Relaxed point defects in B12Si2Mg (Cmc21)

Each is one defect in a periodic cell, named by the atoms that it adds and removes. Nearby atoms may have rearranged, and its site needn't be the most stable one. Unless it was free, the lattice is the bulk crystal's, which may come from another functional.

Si in place of one B atom (B71Mg6Si13, charge -3), loosely relaxed in r2SCAN:
90
Lattice="6.0981 0 -8.421 -3.0491 -5.4988 -8.421 -3.0491 5.4988 -8.421" pbc="T T T"
Mg -0.01 -0.792 -22.423
B 0.002 1.054 -20.636
Si -0.003 -0.963 -20.026
B 1.012 2.268 -19.702
B 0.964 -3.132 -18.266
B 2.117 2.253 -18.255
Mg 0 0.82 -18.181
B -0.001 -1.641 -18.102
Si -3.069 -0.886 -17.821
B -3.074 1.061 -17.312
B -1.454 -1.834 -17.105
B 1.448 -1.838 -17.106
B 1.638 3.567 -17.11
B 1.37 -3.572 -16.581
B -1.649 1.856 -16.569
B 1.658 1.854 -16.567
B 0.002 -1.045 -16.363
B 3.057 4.411 -16.395
Si 3.046 -4.489 -15.876
Si 0.004 0.966 -15.789
B -0.007 -3.811 -15.556
B -3.054 1.617 -15.553
B -1.011 -2.288 -15.468
B 1.02 -2.302 -15.474
B 3.059 1.613 -15.528
B 2.092 3.168 -15.465
B 2.112 -2.301 -14.064
B 4.01 -2.307 -14.05
B -3.995 -2.267 -14.047
B -2.084 -2.251 -14.044
Mg 0.007 -0.877 -13.988
B -0.982 3.231 -14.05
B 0.937 3.236 -14.048
B 3.05 -3.85 -13.924
B -0.006 1.707 -13.88
Si -0.018 -4.549 -13.648
Si -3.034 0.911 -13.618
Si 3.05 0.925 -13.511
B 3.062 -1.096 -13.105
B -3.033 -1.042 -13.112
B -0.031 4.477 -13.132
B -1.607 -3.588 -12.891
B 1.611 -3.637 -12.939
B -4.653 1.857 -12.938
B -1.444 1.908 -12.895
B 1.415 1.936 -12.897
B -1.616 -1.851 -12.374
B 1.644 -1.912 -12.384
B 4.473 -1.918 -12.377
B -4.452 -1.846 -12.371
B -1.436 3.649 -12.381
B 1.39 3.668 -12.378
B -0.005 1.13 -12.158
Si 0.031 -0.941 -11.594
B -3.012 -1.568 -11.353
B -0.046 3.94 -11.361
B 2.059 -3.232 -11.287
B 3.056 -1.746 -11.349
B -2.081 -3.164 -11.222
B -3.961 -3.084 -11.236
B -0.963 2.336 -11.226
B 0.909 2.431 -11.236
Si 3.025 0.595 -10.813
B -0.975 -3.215 -9.84
B 0.94 -3.244 -9.832
Mg 5.296 0.554 -9.753
B -2.072 2.276 -9.826
B 2.07 2.382 -9.847
B -0.004 -1.713 -9.695
Mg 0.746 0.583 -9.748
B -3.038 3.78 -9.692
Si 3.049 -1.083 -9.372
Si -3.031 -0.89 -9.397
B -3.018 1.058 -8.877
B -1.438 -1.889 -8.707
B 1.417 -1.924 -8.68
B -1.61 3.609 -8.697
B -1.416 -3.621 -8.164
B 1.671 1.938 -8.158
B -1.633 1.876 -8.145
B -0.007 -1.082 -7.97
Si 0.009 1.025 -7.431
B -0.964 -2.323 -7.055
B 0.956 -2.329 -7.04
B -2.077 3.174 -7.042
Mg -0.026 -0.769 -5.576
B 0.014 1.71 -5.474
B -1.411 1.926 -4.482
B 0.008 1.127 -3.739
Si -0.013 -0.947 -3.175

Si in place of one B atom (B71Mg6Si13, charge -2, atomic moments summing to 0.5 μB), loosely relaxed in r2SCAN:
90
Lattice="6.0981 0 -8.421 -3.0491 -5.4988 -8.421 -3.0491 5.4988 -8.421" pbc="T T T"
Mg -0.014 -0.804 -22.42
B -0.005 1.053 -20.631
Si -0.004 -0.961 -20.029
B 1.001 2.266 -19.7
B 0.995 -3.114 -18.267
B 2.11 2.257 -18.258
Mg -0.005 0.821 -18.182
B 0.005 -1.633 -18.103
Si -3.07 -0.897 -17.824
B -3.081 1.051 -17.313
B -1.452 -1.856 -17.108
B 1.45 -1.836 -17.099
B 1.63 3.58 -17.116
B 1.364 -3.59 -16.592
B -1.658 1.849 -16.569
B 1.649 1.857 -16.57
B -0.001 -1.048 -16.375
B 3.047 4.414 -16.396
Si 3.028 -4.501 -15.849
Si -0.002 0.969 -15.792
B -3.067 1.609 -15.553
B -0.01 -3.817 -15.547
B -0.99 -2.287 -15.465
B 0.996 -2.313 -15.467
B 3.056 1.62 -15.53
B 2.082 3.173 -15.469
B -3.994 -2.262 -14.06
B 2.099 -2.298 -14.057
B -2.079 -2.247 -14.053
B 3.997 -2.305 -14.048
Mg 0.013 -0.859 -13.989
B -0.981 3.216 -14.048
B 0.939 3.226 -14.048
B 3.04 -3.842 -13.914
B -0.004 1.695 -13.88
Si -0.019 -4.56 -13.641
Si -3.041 0.915 -13.619
Si 3.057 0.922 -13.514
B 3.053 -1.093 -13.096
B -3.031 -1.036 -13.123
B -0.03 4.464 -13.129
B -1.607 -3.587 -12.901
B 1.602 -3.639 -12.929
B -4.659 1.858 -12.932
B -1.444 1.895 -12.892
B 1.421 1.923 -12.895
B -1.624 -1.85 -12.384
B 1.635 -1.91 -12.372
B 4.461 -1.916 -12.374
B -4.451 -1.834 -12.384
B -1.435 3.639 -12.378
B 1.391 3.662 -12.379
B -0.002 1.116 -12.152
Si 0.004 -0.964 -11.594
B -3.013 -1.555 -11.362
B -0.041 3.927 -11.358
B 2.052 -3.237 -11.284
B -3.957 -3.065 -11.26
B 3.044 -1.755 -11.343
B -2.084 -3.16 -11.235
B -0.967 2.328 -11.225
B 0.918 2.417 -11.242
Si 3.16 0.688 -10.698
B 2.086 2.365 -9.851
B 0.931 -3.252 -9.832
B -0.985 -3.222 -9.84
Mg 0.7 0.595 -9.751
Mg 5.559 0.687 -9.782
B -2.077 2.278 -9.828
B -0.013 -1.718 -9.69
B -3.047 3.79 -9.694
Si 3.024 -1.103 -9.383
Si -3.032 -0.884 -9.4
B -3.024 1.062 -8.879
B -1.449 -1.894 -8.705
B 1.402 -1.93 -8.679
B -1.616 3.612 -8.701
B -1.432 -3.63 -8.166
B 1.68 1.92 -8.154
B -1.637 1.879 -8.15
B -0.018 -1.09 -7.966
Si 0.002 1.014 -7.43
B -0.979 -2.331 -7.054
B 0.947 -2.339 -7.037
B -2.08 3.18 -7.048
Mg -0.032 -0.782 -5.578
B 0.016 1.714 -5.485
B -1.409 1.936 -4.494
B 0.008 1.13 -3.758
Si -0.022 -0.954 -3.178

B in place of one Mg atom (B73Mg5Si12, charge +1), loosely relaxed in r2SCAN:
90
Lattice="6.0981 0 -8.421 -3.0491 -5.4988 -8.421 -3.0491 5.4988 -8.421" pbc="T T T"
B -0.003 1.115 -20.592
Si 0.02 -0.921 -20.235
B 0.956 2.326 -19.644
B 0.971 -3.219 -18.257
Mg -0.263 0.688 -18.257
B 2.074 2.276 -18.259
B 0.02 -1.695 -18.165
Si -3.035 -0.9 -17.828
B -3.04 1.061 -17.308
B 1.597 3.594 -17.152
B -1.42 -1.887 -17.141
B 1.447 -1.895 -17.121
B -1.631 1.876 -16.568
B 1.639 1.857 -16.577
B 1.404 -3.657 -16.548
B 3.058 4.382 -16.476
B 0.013 -1.096 -16.402
Si 0.011 0.96 -15.826
Si 3.034 -4.601 -15.68
B -0.008 -3.884 -15.547
B -0.965 -2.32 -15.481
B 0.977 -2.324 -15.465
B -3.036 1.61 -15.526
B 3.056 1.591 -15.541
B 2.093 3.165 -15.485
B 2.961 4.43 -14.757
B -3.972 -2.256 -14.007
B -2.081 -2.281 -14.048
B 2.089 -2.258 -14.044
B 4.013 -2.259 -14.025
Mg -0.029 -0.828 -13.981
B -0.965 3.217 -14.047
B 0.929 3.248 -13.995
B -0.009 1.689 -13.903
B 3.054 -3.755 -13.82
Si 0.007 -4.58 -13.594
Si -3.055 0.914 -13.587
Si 3.055 0.94 -13.594
B -3.03 -1.048 -13.094
B 3.056 -1.036 -13.084
B -0.005 4.456 -13.094
B -1.593 -3.606 -12.898
B 1.605 -3.59 -12.895
B -4.656 1.901 -12.88
B -1.443 1.895 -12.9
B 1.443 1.913 -12.914
B -4.432 -1.853 -12.366
B -1.625 -1.863 -12.365
B 1.634 -1.851 -12.359
B -1.411 3.637 -12.364
B 1.409 3.644 -12.37
B 4.464 -1.86 -12.345
B 0.009 1.101 -12.183
Si 0.003 -0.957 -11.581
B -3.999 -3.154 -11.259
B -2.064 -3.163 -11.251
B -3.029 -1.607 -11.332
B 3.05 -1.6 -11.337
B -0.96 2.326 -11.258
B 0.981 2.34 -11.262
B -0.002 3.888 -11.337
B 2.082 -3.145 -11.247
B 2.105 2.293 -9.854
B -0.965 -3.217 -9.82
B 0.946 -3.194 -9.822
Mg 0.057 0.84 -9.774
B -2.076 2.279 -9.83
Mg -3.064 -4.602 -9.734
B -0.015 -1.683 -9.667
B -3.045 3.799 -9.72
Si -3.045 -0.907 -9.392
Si 3.037 -0.897 -9.394
B -3.043 1.058 -8.883
B 3.051 1.061 -8.898
B -1.458 -1.903 -8.671
B 1.431 -1.887 -8.679
B -1.588 3.607 -8.711
B 1.64 1.878 -8.169
B -1.393 -3.661 -8.112
B -1.632 1.87 -8.14
B -0.008 -1.09 -7.951
Si 0.008 0.965 -7.374
B -0.965 -2.331 -7.027
B 0.973 -2.328 -7.033
B -2.077 3.196 -7.028
Mg -0.002 -0.836 -5.544
B 0.02 1.689 -5.467
B -1.432 1.922 -4.488
B 0.009 1.108 -3.752
Si 0.007 -0.941 -3.176

B in place of one Mg atom (B73Mg5Si12, charge -1), loosely relaxed in r2SCAN:
90
Lattice="6.0981 0 -8.421 -3.0491 -5.4988 -8.421 -3.0491 5.4988 -8.421" pbc="T T T"
Si -0.001 -0.885 -20.798
B -0.001 1.149 -20.692
B 0.955 2.319 -19.666
Mg -0.292 0.526 -18.443
B 0.943 -3.179 -18.255
B 2.074 2.284 -18.254
B 0.004 -1.648 -18.125
Si -3.048 -0.91 -17.813
B -3.044 1.065 -17.322
B -1.431 -1.893 -17.108
B 1.433 -1.892 -17.098
B 1.604 3.598 -17.121
B 1.409 -3.637 -16.559
B -1.631 1.869 -16.591
B 1.637 1.862 -16.57
B -0.002 -1.113 -16.38
B 3.043 4.392 -16.371
Si 0.005 0.943 -15.869
Si 3.043 -4.562 -15.701
B 0 -3.89 -15.542
B -0.96 -2.342 -15.457
B 0.965 -2.326 -15.451
B -3.044 1.614 -15.549
B 3.051 1.603 -15.527
B 2.068 3.176 -15.444
B 3.002 4.446 -14.556
B -3.946 -2.31 -14.031
B -2.068 -2.316 -14.035
B 2.079 -2.219 -14.043
B 4.013 -2.219 -14.036
Mg -0.034 -0.813 -13.994
B -0.985 3.194 -14.048
B 0.89 3.2 -14.023
B 3.049 -3.691 -13.911
B -0.036 1.664 -13.913
Si 0.021 -4.598 -13.607
Si -3.075 0.9 -13.613
Si 3.047 0.939 -13.579
B -3.032 -1.074 -13.109
B 3.051 -1.012 -13.083
B -0.017 4.43 -13.102
B -1.584 -3.632 -12.886
B 1.613 -3.561 -12.932
B -4.663 1.928 -12.923
B -1.467 1.878 -12.903
B 1.418 1.896 -12.917
B -4.429 -1.883 -12.383
B -1.628 -1.876 -12.362
B 1.634 -1.837 -12.366
B 4.464 -1.848 -12.355
B -1.425 3.626 -12.361
B 1.379 3.614 -12.38
B -0.013 1.091 -12.177
Si -0.002 -0.957 -11.595
B -4.01 -3.154 -11.255
B 2.097 -3.153 -11.273
B -3.044 -1.617 -11.336
B 3.053 -1.603 -11.334
B -0.983 2.318 -11.254
B 0.968 2.342 -11.26
B -0.009 3.871 -11.336
B -2.068 -3.172 -11.246
B -0.961 -3.209 -9.831
B 0.957 -3.201 -9.841
Mg 0.068 0.849 -9.772
B -2.094 2.284 -9.819
B 2.107 2.326 -9.846
Mg -3.092 -4.597 -9.712
B -0.006 -1.683 -9.684
B -3.048 3.811 -9.683
Si -3.062 -0.908 -9.389
Si 3.049 -0.899 -9.393
B -3.051 1.061 -8.876
B 3.049 1.074 -8.901
B -1.45 -1.892 -8.694
B 1.443 -1.89 -8.696
B -1.607 3.615 -8.682
B 1.638 1.876 -8.158
B -1.409 -3.65 -8.144
B -1.638 1.867 -8.136
B 0.001 -1.093 -7.97
Si 0.006 0.954 -7.374
B -0.965 -2.318 -7.051
B 0.966 -2.336 -7.05
B -2.053 3.182 -7.004
Mg 0.005 -0.855 -5.544
B 0.035 1.656 -5.455
B -1.425 1.897 -4.485
B 0.01 1.091 -3.736
Si 0.003 -0.946 -3.154

B in place of one Mg atom (B73Mg5Si12, charge -3), loosely relaxed in r2SCAN:
90
Lattice="6.0981 0 -8.421 -3.0491 -5.4988 -8.421 -3.0491 5.4988 -8.421" pbc="T T T"
Si 0.002 -0.889 -21.038
B 0.001 1.14 -20.716
B 0.946 2.339 -19.677
Mg 0.228 0.485 -18.495
B 0.944 -3.178 -18.24
B 2.032 2.291 -18.217
B 0.007 -1.648 -18.082
Si -3.017 -0.912 -17.818
B -3.047 1.057 -17.306
B 1.565 3.599 -17.151
B -1.425 -1.895 -17.081
B 1.441 -1.907 -17.076
B -1.638 1.862 -16.57
B 1.419 -3.653 -16.546
B 1.641 1.902 -16.515
B 0.003 -1.122 -16.352
B 3.049 4.382 -16.356
Si -0.006 0.944 -15.858
Si 3.05 -4.594 -15.673
B 0.006 -3.905 -15.533
B -3.058 1.612 -15.535
B 3.043 1.66 -15.523
B -0.937 -2.357 -15.43
B 0.972 -2.342 -15.438
B 1.843 3.339 -15.412
B 3.047 4.427 -14.694
B -3.828 -2.332 -14.059
B 0.773 3.171 -14.069
B -2.011 -2.336 -13.989
B 2.075 -2.224 -14.033
B 4.011 -2.21 -14.03
Mg -0.024 -0.809 -13.977
B -1.039 3.171 -14.007
B 3.051 -3.683 -13.917
B -0.078 1.639 -13.88
Si 0.026 -4.616 -13.59
Si -3.079 0.894 -13.597
Si 3.041 0.973 -13.604
B -2.997 -1.087 -13.092
B 3.042 -0.999 -13.085
B -0.049 4.41 -13.094
B 1.616 -3.57 -12.927
B -4.666 1.937 -12.925
B -1.495 1.862 -12.857
B 1.39 1.905 -12.93
B -1.551 -3.646 -12.841
B -4.417 -1.882 -12.414
B 1.63 -1.847 -12.361
B 1.366 3.617 -12.425
B -1.605 -1.881 -12.325
B 4.46 -1.834 -12.346
B -1.448 3.621 -12.328
B -0.02 1.093 -12.156
Si 0.011 -0.954 -11.56
B 2.093 -3.184 -11.256
B -4.015 -3.146 -11.255
B -3.046 -1.621 -11.329
B 3.032 -1.604 -11.338
B 0.972 2.359 -11.26
B 0.005 3.885 -11.344
B -2.064 -3.179 -11.218
B -0.979 2.328 -11.227
B -0.966 -3.216 -9.804
B 0.965 -3.219 -9.823
B -2.044 2.291 -9.778
B 2.106 2.336 -9.833
Mg -3.101 -4.613 -9.691
B -0.007 -1.692 -9.662
Mg -0.015 0.882 -9.741
B -3.052 3.866 -9.619
Si -3.058 -0.895 -9.379
Si 3.026 -0.908 -9.402
B -3.056 1.094 -8.907
B 3.046 1.066 -8.896
B -1.452 -1.893 -8.681
B 1.434 -1.898 -8.678
B -1.572 3.611 -8.722
B -1.422 -3.655 -8.129
B -1.652 1.903 -8.077
B 1.637 1.874 -8.143
B -0.007 -1.091 -7.955
Si -0.008 0.96 -7.348
B -0.975 -2.314 -7.042
B 0.941 -2.343 -7.029
B -1.844 3.348 -6.982
Mg 0.017 -0.855 -5.518
B 0.081 1.637 -5.419
B -1.399 1.905 -4.5
B 0.018 1.084 -3.715
Si -0.008 -0.947 -3.114

B in place of one Mg atom (B73Mg5Si12, charge -2, atomic moments summing to 0.6 μB), loosely relaxed in r2SCAN:
90
Lattice="6.0981 0 -8.421 -3.0491 -5.4988 -8.421 -3.0491 5.4988 -8.421" pbc="T T T"
Si -0.004 -0.877 -20.958
B 0.002 1.151 -20.7
B 0.955 2.349 -19.676
Mg 0.28 0.488 -18.483
B 0.94 -3.176 -18.239
B 2.072 2.296 -18.234
B -0.002 -1.647 -18.091
Si -3.03 -0.901 -17.816
B -3.048 1.062 -17.309
B -1.433 -1.891 -17.086
B 1.433 -1.901 -17.076
B 1.587 3.601 -17.127
B -1.641 1.864 -16.575
B 1.41 -3.645 -16.544
B 1.639 1.878 -16.54
B -0.006 -1.117 -16.357
B 3.045 4.382 -16.359
Si -0.019 0.946 -15.868
Si 3.046 -4.567 -15.683
B 0 -3.897 -15.53
B -3.056 1.616 -15.538
B 3.043 1.636 -15.518
B -0.952 -2.349 -15.436
B 0.964 -2.335 -15.434
B 1.951 3.249 -15.412
B 3.046 4.495 -14.648
B -3.889 -2.328 -14.044
B -2.043 -2.327 -14.008
B 2.074 -2.218 -14.028
B 4.011 -2.205 -14.03
Mg -0.027 -0.808 -13.979
B -1.014 3.178 -14.023
B 0.827 3.177 -14.048
B 3.05 -3.677 -13.906
B -0.06 1.647 -13.891
Si 0.025 -4.609 -13.591
Si -3.081 0.898 -13.602
Si 3.041 0.958 -13.583
B -3.019 -1.081 -13.1
B 3.042 -1.001 -13.078
B -0.035 4.417 -13.096
B -1.568 -3.638 -12.859
B 1.616 -3.565 -12.918
B -4.663 1.943 -12.924
B -1.485 1.867 -12.875
B 1.4 1.9 -12.921
B -4.43 -1.882 -12.4
B 1.631 -1.845 -12.351
B 1.372 3.617 -12.405
B -1.62 -1.876 -12.341
B 4.462 -1.829 -12.349
B -1.437 3.622 -12.34
B -0.018 1.09 -12.161
Si 0.001 -0.955 -11.566
B -4.019 -3.147 -11.252
B -3.051 -1.618 -11.333
B 3.041 -1.6 -11.328
B 0.971 2.352 -11.258
B -0.002 3.878 -11.336
B -2.068 -3.173 -11.229
B 2.097 -3.18 -11.246
B -0.981 2.322 -11.236
B -0.964 -3.212 -9.814
B 0.968 -3.219 -9.827
Mg 0.036 0.863 -9.755
B -2.074 2.286 -9.795
B 2.104 2.334 -9.834
Mg -3.095 -4.598 -9.7
B -0.006 -1.69 -9.667
B -3.047 3.839 -9.648
Si -3.058 -0.909 -9.38
Si 3.036 -0.901 -9.388
B -3.055 1.075 -8.879
B 3.045 1.072 -8.892
B -1.45 -1.892 -8.683
B 1.437 -1.897 -8.682
B -1.588 3.611 -8.697
B -1.417 -3.65 -8.133
B -1.648 1.88 -8.102
B 1.635 1.878 -8.145
B -0.005 -1.091 -7.959
Si 0.001 0.953 -7.358
B -0.974 -2.312 -7.042
B 0.948 -2.34 -7.035
B -1.954 3.25 -6.985
Mg 0.021 -0.855 -5.529
B 0.058 1.643 -5.431
B -1.414 1.898 -4.489
B 0.014 1.09 -3.719
Si 0 -0.94 -3.129

B in place of one Mg atom (B73Mg5Si12, charge -4, atomic moments summing to 0.5 μB), loosely relaxed in r2SCAN:
90
Lattice="6.0981 0 -8.421 -3.0491 -5.4988 -8.421 -3.0491 5.4988 -8.421" pbc="T T T"
B 1.406 1.947 -21.337
Si -0.044 -0.889 -21.145
B -0.036 1.145 -20.708
B 0.903 2.327 -19.653
Mg 1.092 0.084 -18.986
B 0.939 -3.178 -18.213
B 2.036 2.266 -18.224
B 0.011 -1.615 -18.065
Si -3.026 -0.898 -17.827
B -3.062 1.069 -17.299
B 1.576 3.584 -17.165
B -1.426 -1.866 -17.086
B 1.43 -1.91 -17.051
B -1.655 1.868 -16.564
B 1.415 -3.655 -16.516
B 1.628 1.92 -16.503
B 3.049 4.437 -16.423
B -0.007 -1.104 -16.345
Si -0.018 0.944 -15.926
Si 3.037 -4.622 -15.645
B -0.013 -3.89 -15.521
B -3.073 1.625 -15.528
B 3.039 1.646 -15.533
B -0.947 -2.336 -15.421
B 0.956 -2.334 -15.422
B 1.866 3.333 -15.411
B 3.031 4.465 -14.733
B -3.853 -2.327 -14.053
B 0.768 3.166 -14.082
B -2.024 -2.326 -13.976
B 2.061 -2.214 -14.015
B 3.998 -2.194 -14.009
Mg 0.011 -0.761 -13.988
B -1.046 3.165 -14.01
B 3.037 -3.66 -13.91
B -0.088 1.63 -13.903
Si 0.009 -4.61 -13.588
Si -3.092 0.904 -13.596
Si 3.032 0.972 -13.605
B -3.015 -1.081 -13.087
B 3.029 -0.994 -13.066
B -0.06 4.41 -13.105
B 1.598 -3.562 -12.913
B -1.501 1.865 -12.857
B 1.379 1.907 -12.941
B -1.566 -3.631 -12.823
B -4.444 -1.875 -12.401
B 1.352 3.615 -12.437
B -1.622 -1.867 -12.311
B 1.611 -1.848 -12.345
B 4.441 -1.835 -12.326
B -1.454 3.62 -12.33
B -0.024 1.1 -12.157
Si -0.004 -0.941 -11.555
B -3.07 -1.621 -11.313
B 3.009 -1.613 -11.318
B 0.98 2.368 -11.27
B -0.004 3.891 -11.346
B -4.034 -3.152 -11.236
B -2.083 -3.173 -11.195
B 2.061 -3.198 -11.226
B -0.988 2.323 -11.227
B -0.979 -3.204 -9.785
B 0.946 -3.208 -9.819
B -2.052 2.268 -9.791
B 2.113 2.356 -9.831
Mg 0.023 0.907 -9.741
Mg -3.106 -4.643 -9.64
B -0.01 -1.68 -9.649
B -3.047 3.831 -9.638
Si 3.027 -0.912 -9.389
Si -3.031 -0.92 -9.288
B -3.068 1.081 -8.887
B 3.039 1.072 -8.88
B -1.434 -1.894 -8.654
B 1.427 -1.895 -8.668
B -1.577 3.596 -8.728
B -1.442 -3.644 -8.107
B -1.654 1.92 -8.073
B 1.629 1.895 -8.14
B -0.006 -1.08 -7.938
Si -0.017 0.977 -7.343
B -0.979 -2.303 -7.021
B 0.93 -2.34 -7.02
B -1.882 3.344 -6.978
Mg 0.026 -0.849 -5.507
B 0.066 1.648 -5.404
B -1.416 1.908 -4.484
B 0.005 1.089 -3.698
Si -0.022 -0.956 -3.116

B in place of one Mg atom (B73Mg5Si12, charge +2, atomic moments summing to 0.6 μB), loosely relaxed in r2SCAN:
90
Lattice="6.0981 0 -8.421 -3.0491 -5.4988 -8.421 -3.0491 5.4988 -8.421" pbc="T T T"
B -0.002 1.109 -20.601
Si 0.03 -0.919 -20.215
B 0.958 2.331 -19.659
B 0.961 -3.218 -18.265
Mg -0.164 0.722 -18.251
B 2.084 2.264 -18.281
B 0.01 -1.689 -18.169
Si -3.04 -0.897 -17.831
B -3.046 1.055 -17.31
B 1.589 3.577 -17.177
B -1.431 -1.891 -17.146
B 1.437 -1.896 -17.126
B 1.394 -3.658 -16.562
B 1.631 1.826 -16.607
B -1.636 1.874 -16.577
B 3.052 4.371 -16.472
B -0.001 -1.099 -16.406
Si -0.003 0.951 -15.835
Si 2.994 -4.614 -15.683
B -0.018 -3.887 -15.561
B 3.053 1.572 -15.559
B -0.976 -2.326 -15.49
B 0.969 -2.33 -15.475
B -3.038 1.61 -15.534
B 2.083 3.11 -15.533
B 2.75 4.411 -14.766
B -2.089 -2.282 -14.06
B 2.088 -2.262 -14.058
B -0.964 3.227 -14.066
B -3.98 -2.266 -14.028
B 4.003 -2.258 -14.042
Mg -0.026 -0.844 -13.993
B 0.942 3.275 -14.014
B 0 1.689 -13.922
B 3.05 -3.774 -13.835
Si 0.006 -4.577 -13.614
Si -3.053 0.91 -13.603
Si 3.057 0.935 -13.609
B -3.037 -1.047 -13.106
B 3.05 -1.035 -13.098
B -0.011 4.47 -13.106
B -1.602 -3.59 -12.89
B 1.605 -3.581 -12.892
B -4.661 1.912 -12.887
B -1.435 1.911 -12.906
B 1.446 1.934 -12.92
B -4.427 -1.866 -12.378
B -1.63 -1.87 -12.376
B 1.636 -1.858 -12.373
B 4.459 -1.861 -12.363
B -1.406 3.635 -12.38
B 1.413 3.648 -12.39
B 0.016 1.101 -12.198
Si 0.002 -0.953 -11.578
B -4.001 -3.157 -11.256
B -3.032 -1.602 -11.334
B 3.047 -1.592 -11.345
B -0.949 2.335 -11.262
B 0.984 2.345 -11.268
B 0.001 3.909 -11.344
B -2.067 -3.166 -11.248
B 2.08 -3.149 -11.248
B 2.102 2.295 -9.863
B -0.966 -3.226 -9.825
B 0.946 -3.204 -9.828
Mg 0.064 0.834 -9.783
B -2.072 2.281 -9.832
Mg -3.069 -4.608 -9.732
B -0.021 -1.69 -9.675
B -3.049 3.791 -9.724
Si -3.05 -0.917 -9.394
Si 3.031 -0.9 -9.402
B -3.037 1.047 -8.898
B 3.042 1.059 -8.908
B -1.465 -1.913 -8.677
B 1.423 -1.889 -8.689
B -1.594 3.613 -8.699
B 1.629 1.875 -8.18
B -1.396 -3.667 -8.115
B -1.638 1.869 -8.141
B -0.018 -1.09 -7.962
Si 0 0.957 -7.368
B -0.973 -2.334 -7.036
B 0.967 -2.325 -7.044
B -2.092 3.204 -7.008
Mg -0.017 -0.837 -5.561
B 0.017 1.673 -5.472
B -1.43 1.927 -4.483
B 0.01 1.097 -3.753
Si 0.008 -0.941 -3.171
